Relaxed structures from a DFT study of gaseous ReO2(OMe); name: methoxodioxorhenium

They can include metastable forms and fragments. An ion may have rearranged or come apart. Learned potentials proposed many of the starting structures.

The neutral form of ReO2(OMe) (1 C, 3 H, 3 O and 1 Re atoms, singlet), relaxed in ωB97X-D3(BJ):
8
pbc="F F F"
Re 0.085 -0.269 -1.651
O 0.862 -1.74 -1.905
O -0.389 0.538 -3.049
C -0.101 0.279 1.39
O -0.244 0.453 -0.012
H -1.098 0.231 1.83
H 0.434 1.144 1.785
H 0.45 -0.636 1.612

The cation of ReO2(OMe) (1 C, 3 H, 3 O and 1 Re atoms, charge +1, doublet), relaxed in ωB97X-D3(BJ):
8
pbc="F F F"
Re 0.389 0.155 -1.712
O 1.339 -1.117 -2.204
O -0.966 0.283 -2.668
C -0.179 0.109 1.41
O 0.182 0.405 0.031
H -1.257 -0.041 1.441
H 0.117 0.984 1.987
H 0.375 -0.777 1.715

The anion of ReO2(OMe) (1 C, 3 H, 3 O and 1 Re atoms, charge -1, doublet), relaxed in ωB97X-D3(BJ):
8
pbc="F F F"
Re -0.317 -0.54 -1.527
O 0.266 -2.127 -1.848
O -0.443 0.719 -2.694
C 0.134 0.406 1.238
O -0.776 -0.11 0.303
H -0.385 0.544 2.199
H 0.537 1.379 0.926
H 0.984 -0.27 1.403
